Relaxed structures from a DFT study of Mn substituting for Ru at the coincidence interface of RuAl(110) with Ti-terminated TiN(111)

They can include metastable forms and reference structures, such as a clean host or a free molecule. Learned potentials proposed many of the starting structures, and made any amorphous part.

A periodic cell (Al78MnN63Ru77Ti84, net moment 3 μB), relaxed in r2SCAN with the first 68 atoms held:
303
Lattice="-2.9827 8.4365 0 -17.8964 -4.2182 0 0.049 0.2962 22.4024" pbc="T T T"
N -12.57 -0.913 18.349
N -15.535 -0.338 18.343
N -14.607 4.693 18.337
N -14.542 -3.151 18.364
N -17.485 -2.55 18.403
N -9.612 -1.518 18.416
N -18.515 0.248 18.357
N -7.617 0.705 18.439
N -10.617 1.309 18.4
N -13.598 1.882 18.378
N -16.556 2.457 18.387
N -19.497 3.048 18.406
N -8.658 3.514 18.415
N -11.647 4.104 18.364
N -3.623 5.074 18.389
N -6.622 5.694 18.447
N -4.571 7.875 18.431
N -4.587 0.071 18.464
N -2.596 2.283 18.455
N -5.631 2.909 18.454
N -9.627 6.313 18.472
Ti -12.896 -2.577 19.523
Ti -15.791 -1.997 19.533
Ti -11.995 2.434 19.497
Ti -0.883 2.808 19.515
Ti -14.958 3.036 19.514
Ti -12.997 5.222 19.54
Ti -4.922 6.165 19.546
Ti -7.98 -0.923 19.558
Ti -10.929 -0.317 19.562
Ti -13.887 0.222 19.587
Ti -2.849 0.608 19.623
Ti -16.855 0.752 19.596
Ti -5.904 1.201 19.615
Ti -8.972 1.828 19.593
Ti -3.946 3.429 19.582
Ti -17.883 3.623 19.553
Ti -7.011 4.033 19.61
Ti -10.038 4.619 19.611
Ti -1.94 5.539 19.564
Ti -7.95 6.827 19.589
Ti -2.895 8.449 19.572
Ru -15.34 4.634 21.64
Ru -18.453 4.808 21.649
Ru -12.335 0.42 21.672
Ru -9.36 0.365 21.673
Ru -15.378 0.53 21.69
Ru -18.414 0.641 21.697
Ru -0.652 0.641 21.748
Ru -12.19 4.625 21.726
Ru -3.452 4.836 21.716
Ru -6.486 0.363 21.788
Ru -9.165 4.659 21.817
Ru -6.302 4.822 21.774
Al -10.859 -1.746 21.929
Al -13.932 -1.593 21.899
Al -17.003 -1.483 21.92
Ru -3.638 0.549 21.852
Al -13.752 2.548 21.922
Al -10.732 2.527 21.921
Al -16.845 2.63 21.941
Al -7.798 2.546 21.99
Al -4.996 2.647 22.024
Al -2.088 2.718 21.974
Al -19.919 2.755 21.967
Al -10.791 6.669 22.092
Al -4.99 6.977 22.1
Al -7.888 6.814 22.215
Al -16.95 -3.951 1.539
Ru -15.447 -1.881 1.533
Ru -12.423 -1.936 1.528
Al -16.931 0.249 1.501
Al -13.912 0.187 1.486
Al -10.897 0.155 1.493
Ru -15.397 2.311 1.54
Al -16.917 4.436 1.494
Al -13.891 4.381 1.509
Al -2.041 4.488 1.527
Ru -9.426 -1.962 1.601
Ru -18.442 -1.84 1.588
Al -7.956 0.176 1.601
Al -2.044 0.271 1.624
Ru -12.384 2.273 1.556
Ru -9.412 2.28 1.599
Ru -6.462 2.313 1.646
Ru -18.425 2.366 1.561
Ru -3.511 2.356 1.632
Al -10.884 4.366 1.598
Al -4.967 4.454 1.623
Ru -3.51 6.603 1.638
Al -5.017 0.22 1.676
Al -7.9 4.407 1.662
Ru -9.44 6.495 1.735
Ru -6.459 6.568 1.74
Ru -18.441 0.226 3.612
Ru -15.421 0.21 3.601
Ru -12.396 0.197 3.582
Ru -18.397 4.444 3.643
Ru -15.417 4.417 3.627
Al -16.912 -1.889 3.687
Al -13.926 -1.901 3.654
Al -10.933 -1.92 3.685
Ru -9.439 0.195 3.674
Ru -6.475 0.206 3.747
Ru -0.508 0.236 3.693
Al -19.895 2.347 3.724
Al -16.912 2.323 3.668
Al -13.922 2.31 3.664
Al -10.917 2.312 3.705
Al -2.014 2.328 3.743
Ru -12.428 4.406 3.662
Ru -9.435 4.418 3.731
Ru -3.487 4.449 3.71
Ru -3.496 0.224 3.752
Al -7.951 2.315 3.762
Al -4.978 2.328 3.78
Ru -6.453 4.435 3.753
Al -10.954 6.524 3.78
Al -7.955 6.54 3.836
Al -4.961 6.555 3.811
Al -16.984 0.203 5.617
Al -13.861 0.212 5.593
Al -10.935 0.223 5.732
Al -16.903 4.424 5.746
Al -13.935 4.422 5.749
Ru -18.397 -1.917 5.819
Ru -12.419 -1.9 5.766
Ru -9.457 -1.882 5.838
Ru -15.407 -1.832 5.835
Al -7.965 0.227 5.831
Al -1.984 0.205 5.83
Ru -15.429 2.244 5.826
Ru -18.401 2.312 5.803
Ru -12.434 2.338 5.772
Ru -9.452 2.343 5.846
Al -19.867 4.435 5.774
Al -10.954 4.444 5.8
Al -1.984 4.417 5.793
Al -4.978 0.219 5.869
Ru -6.469 2.332 5.893
Ru -3.482 2.313 5.882
Al -7.966 4.442 5.855
Al -4.963 4.43 5.856
Ru -6.462 6.542 5.906
Ru -3.463 6.528 5.871
Ru -9.462 6.555 5.897
Mn -15.434 0.183 7.683
Ru -12.515 0.251 7.773
Al -16.91 -2.009 7.907
Al -13.839 -1.963 7.853
Al -10.947 -1.855 7.908
Ru -0.471 0.133 7.925
Ru -18.285 0.159 7.872
Ru -9.482 0.276 7.908
Al -16.956 2.364 7.902
Al -13.925 2.397 7.857
Al -11.004 2.38 7.908
Ru -18.381 4.416 7.895
Ru -15.407 4.42 7.88
Ru -12.452 4.49 7.909
Ru -3.453 0.194 7.979
Ru -6.476 0.253 7.988
Al -19.84 2.261 7.972
Al -4.962 2.318 8.024
Al -1.937 2.272 7.977
Al -7.998 2.368 8.006
Ru -6.484 4.439 7.972
Ru -3.442 4.388 7.956
Ru -9.497 4.478 7.955
Al -4.954 6.492 8.006
Al -10.969 6.605 8.003
Al -7.974 6.564 8.021
Al -13.927 0.232 9.729
Al -11.057 0.368 9.806
Al -16.868 0.061 9.871
Al -19.758 4.324 9.945
Al -1.892 4.299 9.938
Al -16.836 4.41 9.905
Al -14.017 4.506 9.923
Ru -15.232 -1.9 10.034
Al -1.854 0.086 9.999
Al -4.914 0.207 10.018
Al -7.994 0.359 9.982
Al -4.988 4.416 9.971
Al -11.098 4.523 9.995
Al -8.088 4.496 9.992
Ru -12.37 -1.769 10.119
Ru -15.515 2.194 10.101
Ru -12.663 2.389 10.099
Ru -18.208 -2.043 10.169
Ru -9.49 -1.747 10.238
Ru -18.369 2.229 10.205
Ru -9.652 2.413 10.183
Ru -3.417 6.398 10.218
Ru -6.458 6.513 10.226
Ru -9.498 6.63 10.244
Ru -3.376 2.25 10.264
Ru -6.497 2.415 10.274
Ti -12.951 -2.584 12.306
Ti -16.008 -1.99 12.288
Ti -13.889 0.229 12.334
Ti -11.797 2.437 12.308
Ti -1.047 2.827 12.347
Ti -14.83 3.018 12.289
Ti -17.901 3.628 12.345
Ti -12.867 5.227 12.32
Ti -4.983 6.303 12.319
Ti -7.95 6.833 12.328
Ti -7.925 -1.065 12.35
Ti -10.873 -0.455 12.352
Ti -3.062 0.615 12.382
Ti -16.92 0.892 12.389
Ti -5.957 1.195 12.392
Ti -8.839 1.833 12.372
Ti -3.953 3.43 12.361
Ti -6.879 4.019 12.401
Ti -9.841 4.622 12.419
Ti -2.004 5.735 12.35
Ti -3.061 8.466 12.402
N -12.211 0.742 13.443
N -16.264 -3.663 13.463
N -11.238 -2.085 13.472
N -14.269 -1.452 13.451
N -17.266 -0.82 13.487
N -9.242 0.136 13.497
N -1.371 1.17 13.514
N -15.216 1.364 13.468
N -18.219 1.982 13.532
N -10.189 2.952 13.549
N -13.184 3.539 13.494
N -2.341 4.008 13.509
N -16.207 4.145 13.458
N -5.282 4.597 13.527
N -8.238 5.173 13.537
N -11.22 5.746 13.512
N -6.285 -0.47 13.565
N -4.312 1.769 13.55
N -7.23 2.362 13.577
N -3.324 6.807 13.56
N -6.303 7.393 13.573
Ti -14.587 -3.135 14.643
Ti -17.563 -2.52 14.685
Ti -9.574 -1.545 14.699
Ti -12.572 -0.932 14.675
Ti -15.572 -0.323 14.67
Ti -18.57 0.3 14.707
Ti -7.614 0.676 14.742
Ti -10.569 1.275 14.69
Ti -13.545 1.864 14.655
Ti -2.645 2.296 14.723
Ti -16.533 2.493 14.68
Ti -19.527 3.114 14.711
Ti -11.566 4.093 14.724
Ti -14.569 4.697 14.668
Ti -3.641 5.132 14.717
Ti -6.616 5.71 14.726
Ti -9.578 6.296 14.732
Ti -4.633 7.931 14.749
Ti -4.642 0.084 14.771
Ti -5.606 2.893 14.759
Ti -8.572 3.498 14.765
N -12.906 -2.606 15.907
N -15.884 -2.004 15.922
N -10.921 -0.391 15.934
N -13.902 0.207 15.91
N -16.88 0.807 15.929
N -11.912 2.414 15.933
N -14.894 3.014 15.915
N -17.874 3.626 15.933
N -12.91 5.235 15.934
N -7.934 -0.99 15.979
N -2.972 0.623 15.993
N -5.949 1.224 16.007
N -8.928 1.82 15.978
N -0.977 2.822 15.956
N -3.964 3.43 15.983
N -6.943 4.042 15.999
N -9.926 4.641 15.98
N -1.972 5.637 15.959
N -4.958 6.249 15.988
N -7.936 6.849 16.005
N -2.966 8.452 15.961
Ti -14.213 -1.465 17.145
Ti -13.265 3.557 17.148
Ti -11.24 -2.058 17.171
Ti -17.206 -0.875 17.169
Ti -6.282 -0.45 17.241
Ti -9.281 0.164 17.213
Ti -12.261 0.759 17.182
Ti -1.291 1.14 17.229
Ti -15.222 1.345 17.19
Ti -18.197 1.922 17.2
Ti -7.271 2.356 17.241
Ti -10.272 2.962 17.19
Ti -2.314 3.941 17.209
Ti -16.231 4.163 17.155
Ti -5.304 4.565 17.238
Ti -19.194 4.759 17.194
Ti -11.268 5.78 17.224
Ti -3.27 6.754 17.214
Ti -6.265 7.377 17.247
Ti -4.268 1.754 17.272
Ti -8.297 5.193 17.258

A periodic cell (Al78MnN63Ru77Ti84, net moment 3.2 μB), relaxed in r2SCAN with the first 68 atoms held:
303
Lattice="-2.9827 8.4365 0 -17.8964 -4.2182 0 0.049 0.2962 22.4024" pbc="T T T"
N -12.57 -0.913 18.349
N -15.535 -0.338 18.343
N -14.607 4.693 18.337
N -14.542 -3.151 18.364
N -17.485 -2.55 18.403
N -9.612 -1.518 18.416
N -18.515 0.248 18.357
N -7.617 0.705 18.439
N -10.617 1.309 18.4
N -13.598 1.882 18.378
N -16.556 2.457 18.387
N -19.497 3.048 18.406
N -8.658 3.514 18.415
N -11.647 4.104 18.364
N -3.623 5.074 18.389
N -6.622 5.694 18.447
N -4.571 7.875 18.431
N -4.587 0.071 18.464
N -2.596 2.283 18.455
N -5.631 2.909 18.454
N -9.627 6.313 18.472
Ti -12.896 -2.577 19.523
Ti -15.791 -1.997 19.533
Ti -11.995 2.434 19.497
Ti -0.883 2.808 19.515
Ti -14.958 3.036 19.514
Ti -12.997 5.222 19.54
Ti -4.922 6.165 19.546
Ti -7.98 -0.923 19.558
Ti -10.929 -0.317 19.562
Ti -13.887 0.222 19.587
Ti -2.849 0.608 19.623
Ti -16.855 0.752 19.596
Ti -5.904 1.201 19.615
Ti -8.972 1.828 19.593
Ti -3.946 3.429 19.582
Ti -17.883 3.623 19.553
Ti -7.011 4.033 19.61
Ti -10.038 4.619 19.611
Ti -1.94 5.539 19.564
Ti -7.95 6.827 19.589
Ti -2.895 8.449 19.572
Ru -15.34 4.634 21.64
Ru -18.453 4.808 21.649
Ru -12.335 0.42 21.672
Ru -9.36 0.365 21.673
Ru -15.378 0.53 21.69
Ru -18.414 0.641 21.697
Ru -0.652 0.641 21.748
Ru -12.19 4.625 21.726
Ru -3.452 4.836 21.716
Ru -6.486 0.363 21.788
Ru -9.165 4.659 21.817
Ru -6.302 4.822 21.774
Al -10.859 -1.746 21.929
Al -13.932 -1.593 21.899
Al -17.003 -1.483 21.92
Ru -3.638 0.549 21.852
Al -13.752 2.548 21.922
Al -10.732 2.527 21.921
Al -16.845 2.63 21.941
Al -7.798 2.546 21.99
Al -4.996 2.647 22.024
Al -2.088 2.718 21.974
Al -19.919 2.755 21.967
Al -10.791 6.669 22.092
Al -4.99 6.977 22.1
Al -7.888 6.814 22.215
Al -16.955 -3.953 1.533
Ru -15.449 -1.88 1.53
Ru -12.424 -1.935 1.522
Al -16.935 0.246 1.506
Al -13.908 0.187 1.493
Al -10.907 0.156 1.51
Ru -15.398 2.307 1.539
Al -16.918 4.434 1.486
Al -13.888 4.38 1.502
Al -2.03 4.483 1.544
Ru -9.428 -1.962 1.596
Ru -18.443 -1.841 1.587
Al -7.955 0.174 1.602
Al -2.044 0.269 1.624
Ru -12.384 2.271 1.552
Ru -9.413 2.278 1.597
Ru -6.462 2.311 1.645
Ru -18.425 2.361 1.559
Ru -3.51 2.355 1.633
Al -10.883 4.365 1.597
Al -4.965 4.452 1.622
Ru -3.507 6.599 1.638
Al -5.015 0.218 1.679
Al -7.9 4.405 1.663
Ru -9.438 6.493 1.73
Ru -6.457 6.566 1.736
Al -13.932 -1.905 3.629
Ru -18.417 0.222 3.646
Ru -15.422 0.208 3.607
Ru -12.417 0.195 3.615
Ru -18.405 4.435 3.63
Ru -15.414 4.416 3.613
Al -16.918 -1.892 3.678
Al -10.935 -1.916 3.668
Ru -9.44 0.195 3.674
Ru -6.475 0.205 3.749
Ru -0.508 0.23 3.695
Al -19.892 2.333 3.721
Al -16.916 2.32 3.658
Al -13.916 2.305 3.656
Al -10.923 2.304 3.705
Al -2.006 2.331 3.741
Ru -12.427 4.403 3.658
Ru -9.438 4.411 3.73
Ru -3.485 4.444 3.71
Ru -3.489 0.225 3.755
Al -7.95 2.312 3.762
Al -4.978 2.324 3.781
Ru -6.451 4.431 3.751
Al -10.951 6.522 3.764
Al -7.945 6.537 3.822
Al -4.963 6.55 3.809
Ru -12.442 -1.899 5.732
Al -16.916 0.193 5.709
Al -13.927 0.211 5.679
Al -10.923 0.219 5.74
Al -16.907 4.414 5.728
Al -13.929 4.431 5.742
Ru -18.389 -1.924 5.822
Ru -15.406 -1.916 5.757
Ru -9.455 -1.889 5.807
Al -7.972 0.223 5.84
Al -1.98 0.199 5.84
Ru -18.397 2.297 5.802
Ru -15.429 2.312 5.757
Ru -12.442 2.332 5.775
Ru -9.453 2.336 5.846
Al -19.873 4.413 5.774
Al -10.957 4.439 5.804
Al -1.985 4.409 5.792
Al -4.974 0.218 5.87
Ru -6.47 2.326 5.895
Ru -3.476 2.308 5.881
Al -7.965 4.435 5.854
Al -4.967 4.423 5.854
Ru -6.461 6.537 5.905
Ru -3.462 6.52 5.868
Ru -9.447 6.552 5.866
Al -13.87 -1.909 7.83
Al -10.984 -1.874 7.803
Ru -15.418 0.17 7.781
Ru -12.441 0.251 7.781
Al -13.979 2.335 7.841
Al -16.845 -1.965 7.893
Ru -18.371 0.139 7.881
Ru -0.452 0.15 7.931
Al -16.915 2.282 7.888
Al -10.993 2.382 7.903
Ru -18.365 4.39 7.88
Ru -15.421 4.426 7.858
Ru -3.453 4.387 7.949
Ru -12.468 4.489 7.928
Al -10.936 6.581 7.903
Ru -9.473 0.225 7.966
Ru -6.475 0.246 7.989
Ru -3.456 0.187 7.985
Al -19.847 2.262 7.97
Al -4.962 2.315 8.02
Al -1.944 2.257 7.983
Al -7.999 2.358 8.003
Ru -6.488 4.442 7.973
Ru -9.497 4.469 7.957
Al -4.95 6.503 8.003
Al -7.988 6.56 8.015
Al -13.927 0.219 9.703
Al -16.831 0.046 9.824
Al -11.101 0.452 9.841
Al -19.734 4.321 9.942
Al -1.917 4.285 9.949
Al -16.833 4.376 9.889
Al -14.068 4.445 9.922
Al -1.85 0.092 9.996
Al -4.933 0.2 10.018
Al -7.933 0.414 10.014
Al -4.977 4.434 9.967
Al -11.077 4.469 9.992
Al -8.1 4.508 9.996
Ru -15.158 -1.952 10.076
Ru -12.22 -1.761 10.121
Mn -9.521 -1.721 10.066
Ru -15.535 2.202 10.142
Ru -12.68 2.404 10.096
Ru -18.184 -2.039 10.17
Ru -18.381 2.195 10.199
Ru -9.625 2.402 10.186
Ru -3.424 6.408 10.216
Ru -6.48 6.516 10.222
Ru -9.601 6.637 10.241
Ru -3.381 2.235 10.267
Ru -6.467 2.449 10.276
Ti -12.951 -2.586 12.299
Ti -16.002 -1.986 12.293
Ti -13.899 0.235 12.325
Ti -11.8 2.433 12.307
Ti -1.044 2.827 12.344
Ti -14.836 3.016 12.31
Ti -17.893 3.632 12.332
Ti -12.888 5.21 12.341
Ti -2.001 5.736 12.349
Ti -4.982 6.305 12.322
Ti -7.941 6.826 12.33
Ti -7.886 -1.05 12.392
Ti -10.874 -0.441 12.378
Ti -3.065 0.618 12.38
Ti -16.921 0.892 12.369
Ti -5.955 1.206 12.391
Ti -8.839 1.823 12.385
Ti -3.954 3.434 12.36
Ti -6.88 4.021 12.398
Ti -9.85 4.625 12.419
Ti -3.059 8.468 12.399
N -12.21 0.741 13.447
N -16.261 -3.661 13.46
N -11.24 -2.081 13.481
N -14.265 -1.45 13.453
N -17.267 -0.818 13.486
N -9.242 0.135 13.514
N -1.371 1.17 13.511
N -15.219 1.363 13.474
N -18.216 1.983 13.526
N -10.191 2.954 13.549
N -13.182 3.542 13.496
N -2.34 4.009 13.507
N -16.209 4.151 13.46
N -5.281 4.6 13.526
N -8.24 5.172 13.537
N -11.23 5.748 13.511
N -6.285 -0.467 13.568
N -4.312 1.771 13.551
N -7.23 2.366 13.578
N -3.324 6.809 13.557
N -6.306 7.392 13.57
Ti -14.59 -3.132 14.643
Ti -17.564 -2.519 14.685
Ti -9.573 -1.546 14.71
Ti -12.572 -0.932 14.671
Ti -15.573 -0.321 14.67
Ti -18.57 0.303 14.702
Ti -10.567 1.28 14.697
Ti -13.541 1.867 14.657
Ti -2.644 2.298 14.721
Ti -16.535 2.494 14.678
Ti -19.527 3.116 14.707
Ti -11.567 4.099 14.721
Ti -14.57 4.702 14.673
Ti -3.639 5.135 14.716
Ti -6.618 5.71 14.726
Ti -9.58 6.289 14.732
Ti -4.635 7.932 14.747
Ti -4.646 0.084 14.771
Ti -7.615 0.682 14.751
Ti -5.607 2.896 14.759
Ti -8.572 3.501 14.766
N -12.908 -2.605 15.91
N -15.885 -2.003 15.923
N -10.922 -0.391 15.936
N -13.902 0.207 15.909
N -16.881 0.808 15.928
N -11.913 2.414 15.935
N -14.895 3.014 15.917
N -17.875 3.626 15.932
N -12.911 5.236 15.936
N -7.934 -0.991 15.982
N -2.973 0.624 15.992
N -5.948 1.226 16.009
N -8.929 1.823 15.981
N -0.977 2.823 15.955
N -3.964 3.431 15.983
N -6.944 4.043 16
N -9.926 4.641 15.983
N -1.972 5.638 15.957
N -4.958 6.249 15.987
N -7.936 6.849 16.006
N -2.966 8.452 15.959
Ti -14.215 -1.465 17.147
Ti -13.266 3.557 17.149
Ti -11.242 -2.057 17.174
Ti -17.206 -0.876 17.168
Ti -6.282 -0.45 17.241
Ti -9.281 0.165 17.217
Ti -12.262 0.758 17.183
Ti -1.291 1.14 17.228
Ti -15.223 1.346 17.19
Ti -18.198 1.922 17.198
Ti -7.271 2.357 17.242
Ti -10.273 2.964 17.192
Ti -2.313 3.941 17.208
Ti -16.232 4.162 17.158
Ti -5.304 4.565 17.237
Ti -19.194 4.759 17.193
Ti -11.268 5.781 17.226
Ti -3.27 6.755 17.213
Ti -6.264 7.378 17.248
Ti -4.268 1.754 17.272
Ti -8.295 5.194 17.259

A periodic cell (Al78MnN63Ru77Ti84, net moment 3.1 μB), relaxed in r2SCAN with the first 68 atoms held:
303
Lattice="-2.9827 8.4365 0 -17.8964 -4.2182 0 0.049 0.2962 22.4024" pbc="T T T"
N -12.57 -0.913 18.349
N -15.535 -0.338 18.343
N -14.607 4.693 18.337
N -14.542 -3.151 18.364
N -17.485 -2.55 18.403
N -9.612 -1.518 18.416
N -18.515 0.248 18.357
N -7.617 0.705 18.439
N -10.617 1.309 18.4
N -13.598 1.882 18.378
N -16.556 2.457 18.387
N -19.497 3.048 18.406
N -8.658 3.514 18.415
N -11.647 4.104 18.364
N -3.623 5.074 18.389
N -6.622 5.694 18.447
N -4.571 7.875 18.431
N -4.587 0.071 18.464
N -2.596 2.283 18.455
N -5.631 2.909 18.454
N -9.627 6.313 18.472
Ti -12.896 -2.577 19.523
Ti -15.791 -1.997 19.533
Ti -11.995 2.434 19.497
Ti -0.883 2.808 19.515
Ti -14.958 3.036 19.514
Ti -12.997 5.222 19.54
Ti -4.922 6.165 19.546
Ti -7.98 -0.923 19.558
Ti -10.929 -0.317 19.562
Ti -13.887 0.222 19.587
Ti -2.849 0.608 19.623
Ti -16.855 0.752 19.596
Ti -5.904 1.201 19.615
Ti -8.972 1.828 19.593
Ti -3.946 3.429 19.582
Ti -17.883 3.623 19.553
Ti -7.011 4.033 19.61
Ti -10.038 4.619 19.611
Ti -1.94 5.539 19.564
Ti -7.95 6.827 19.589
Ti -2.895 8.449 19.572
Ru -15.34 4.634 21.64
Ru -18.453 4.808 21.649
Ru -12.335 0.42 21.672
Ru -9.36 0.365 21.673
Ru -15.378 0.53 21.69
Ru -18.414 0.641 21.697
Ru -0.652 0.641 21.748
Ru -12.19 4.625 21.726
Ru -3.452 4.836 21.716
Ru -6.486 0.363 21.788
Ru -9.165 4.659 21.817
Ru -6.302 4.822 21.774
Al -10.859 -1.746 21.929
Al -13.932 -1.593 21.899
Al -17.003 -1.483 21.92
Ru -3.638 0.549 21.852
Al -13.752 2.548 21.922
Al -10.732 2.527 21.921
Al -16.845 2.63 21.941
Al -7.798 2.546 21.99
Al -4.996 2.647 22.024
Al -2.088 2.718 21.974
Al -19.919 2.755 21.967
Al -10.791 6.669 22.092
Al -4.99 6.977 22.1
Al -7.888 6.814 22.215
Al -16.953 -3.955 1.539
Ru -15.445 -1.885 1.535
Ru -12.421 -1.94 1.526
Al -16.936 0.242 1.5
Al -13.896 0.183 1.478
Al -10.906 0.153 1.509
Ru -15.396 2.305 1.542
Al -16.918 4.432 1.492
Al -13.887 4.377 1.503
Al -2.028 4.483 1.538
Ru -9.427 -1.965 1.602
Ru -18.442 -1.846 1.587
Al -7.956 0.171 1.6
Al -2.04 0.266 1.63
Ru -12.381 2.27 1.554
Ru -9.413 2.275 1.599
Ru -6.462 2.307 1.645
Ru -18.423 2.36 1.56
Ru -3.507 2.352 1.635
Al -10.881 4.363 1.596
Al -4.973 4.451 1.607
Ru -3.506 6.599 1.639
Al -5.012 0.217 1.678
Al -7.901 4.402 1.663
Ru -9.438 6.49 1.735
Ru -6.46 6.564 1.739
Al -13.918 -1.919 3.648
Ru -18.415 0.217 3.637
Ru -15.399 0.201 3.576
Ru -12.415 0.187 3.614
Ru -18.403 4.428 3.638
Ru -15.409 4.409 3.616
Al -16.92 -1.898 3.688
Al -10.934 -1.922 3.682
Ru -9.44 0.188 3.674
Ru -6.475 0.197 3.744
Ru -0.502 0.229 3.704
Al -19.887 2.328 3.73
Al -16.917 2.315 3.665
Al -13.908 2.303 3.656
Al -10.922 2.299 3.705
Ru -12.423 4.401 3.662
Ru -9.437 4.408 3.733
Ru -3.505 4.439 3.681
Ru -3.489 0.22 3.755
Al -7.949 2.308 3.762
Al -4.98 2.316 3.781
Al -1.999 2.325 3.753
Ru -6.453 4.427 3.752
Al -10.951 6.518 3.777
Al -7.951 6.534 3.838
Al -4.964 6.553 3.809
Al -16.852 0.192 5.617
Al -13.933 0.194 5.678
Al -10.929 0.214 5.733
Al -16.903 4.399 5.733
Al -13.923 4.424 5.745
Al -2.045 4.41 5.707
Ru -15.402 -1.933 5.762
Ru -12.419 -1.905 5.765
Ru -9.453 -1.892 5.834
Al -7.962 0.218 5.828
Al -1.969 0.21 5.84
Ru -15.416 2.305 5.756
Ru -12.438 2.322 5.777
Ru -9.451 2.335 5.844
Al -19.873 4.406 5.787
Al -10.955 4.432 5.805
Ru -18.384 -1.85 5.899
Al -4.977 0.208 5.864
Ru -18.393 2.23 5.859
Ru -6.469 2.324 5.894
Ru -3.482 2.301 5.881
Al -7.961 4.435 5.856
Al -4.958 4.42 5.855
Ru -9.464 6.545 5.895
Ru -6.457 6.533 5.908
Ru -3.467 6.522 5.865
Al -13.884 -1.919 7.83
Mn -18.365 0.145 7.804
Ru -15.505 0.154 7.787
Ru -12.451 0.24 7.777
Al -13.981 2.322 7.846
Al -16.805 -2.038 7.916
Al -10.932 -1.866 7.907
Ru -0.463 0.158 7.946
Ru -9.467 0.266 7.907
Al -16.849 2.336 7.891
Al -10.999 2.367 7.908
Ru -18.351 4.357 7.889
Ru -15.399 4.441 7.866
Ru -12.461 4.457 7.909
Ru -6.475 0.238 7.983
Ru -3.467 0.156 7.981
Al -1.997 2.195 7.998
Al -19.894 2.314 7.971
Al -4.953 2.306 8.023
Al -7.988 2.36 8.006
Ru -6.469 4.429 7.972
Ru -3.366 4.377 7.951
Ru -9.495 4.462 7.956
Al -7.98 6.538 8.019
Al -4.934 6.486 8.005
Al -10.971 6.581 8.001
Al -13.953 0.203 9.687
Al -11.04 0.359 9.813
Al -16.794 0.012 9.891
Al -16.811 4.366 9.895
Al -14.018 4.484 9.923
Al -1.861 0.07 10.005
Al -4.926 0.185 10.02
Al -7.985 0.35 9.983
Al -19.729 4.288 9.958
Al -1.951 4.266 10.012
Al -4.967 4.406 9.961
Al -11.104 4.502 9.993
Al -8.082 4.483 9.989
Ru -15.195 -1.994 10.065
Ru -12.355 -1.771 10.119
Ru -18.358 2.119 10.117
Ru -12.668 2.36 10.091
Ru -18.209 -2.04 10.155
Ru -9.482 -1.763 10.241
Ru -15.523 2.2 10.15
Ru -9.646 2.405 10.183
Ru -3.413 6.4 10.219
Ru -6.456 6.495 10.225
Ru -9.499 6.611 10.244
Ru -3.384 2.215 10.265
Ru -6.488 2.411 10.272
Ti -12.961 -2.578 12.297
Ti -16.009 -1.983 12.296
Ti -13.896 0.236 12.317
Ti -11.8 2.438 12.301
Ti -14.829 3.029 12.307
Ti -17.903 3.636 12.332
Ti -12.869 5.232 12.321
Ti -4.985 6.306 12.321
Ti -7.951 6.83 12.33
Ti -7.926 -1.064 12.352
Ti -10.878 -0.454 12.354
Ti -3.066 0.617 12.386
Ti -16.918 0.903 12.386
Ti -5.954 1.196 12.393
Ti -8.838 1.833 12.372
Ti -1.046 2.831 12.351
Ti -3.952 3.437 12.366
Ti -6.877 4.018 12.4
Ti -9.844 4.623 12.415
Ti -2.005 5.744 12.357
Ti -3.063 8.474 12.409
N -14.274 -1.444 13.449
N -12.214 0.744 13.44
N -16.263 -3.656 13.464
N -11.242 -2.082 13.473
N -17.268 -0.811 13.489
N -9.243 0.137 13.496
N -1.373 1.175 13.516
N -15.217 1.368 13.473
N -18.22 1.989 13.522
N -10.19 2.952 13.547
N -13.18 3.543 13.496
N -2.341 4.015 13.513
N -16.218 4.151 13.455
N -5.282 4.599 13.527
N -8.239 5.172 13.536
N -11.221 5.747 13.514
N -6.285 -0.469 13.565
N -4.312 1.772 13.553
N -7.229 2.362 13.576
N -3.326 6.813 13.561
N -6.304 7.393 13.574
Ti -14.591 -3.131 14.642
Ti -17.564 -2.515 14.688
Ti -9.576 -1.543 14.7
Ti -12.576 -0.928 14.671
Ti -15.574 -0.317 14.672
Ti -18.571 0.308 14.705
Ti -7.614 0.676 14.742
Ti -10.569 1.276 14.689
Ti -13.543 1.865 14.654
Ti -2.645 2.3 14.723
Ti -16.54 2.499 14.68
Ti -19.526 3.119 14.708
Ti -11.567 4.094 14.723
Ti -14.57 4.703 14.671
Ti -3.642 5.135 14.718
Ti -6.617 5.71 14.726
Ti -9.578 6.296 14.732
Ti -4.643 0.085 14.772
Ti -5.607 2.894 14.76
Ti -8.572 3.498 14.764
Ti -4.635 7.935 14.752
N -12.908 -2.603 15.906
N -15.885 -2.001 15.924
N -10.923 -0.39 15.933
N -13.903 0.209 15.909
N -16.881 0.811 15.93
N -11.913 2.415 15.932
N -14.895 3.016 15.915
N -17.876 3.628 15.932
N -12.911 5.236 15.934
N -7.935 -0.99 15.979
N -2.973 0.625 15.994
N -5.95 1.225 16.007
N -8.929 1.82 15.977
N -0.978 2.825 15.956
N -3.965 3.433 15.984
N -6.944 4.042 15.999
N -9.926 4.641 15.98
N -1.972 5.641 15.959
N -4.958 6.25 15.989
N -7.936 6.849 16.006
N -2.966 8.454 15.961
Ti -14.213 -1.464 17.145
Ti -13.266 3.558 17.148
Ti -11.241 -2.057 17.17
Ti -17.206 -0.874 17.169
Ti -6.283 -0.45 17.241
Ti -9.281 0.164 17.213
Ti -12.261 0.76 17.182
Ti -1.291 1.141 17.23
Ti -15.222 1.347 17.189
Ti -18.197 1.922 17.2
Ti -7.271 2.356 17.24
Ti -10.273 2.963 17.19
Ti -2.314 3.942 17.209
Ti -16.231 4.164 17.155
Ti -5.305 4.565 17.238
Ti -19.194 4.76 17.194
Ti -11.269 5.781 17.223
Ti -3.27 6.755 17.215
Ti -6.266 7.378 17.247
Ti -4.268 1.754 17.272
Ti -8.296 5.193 17.258
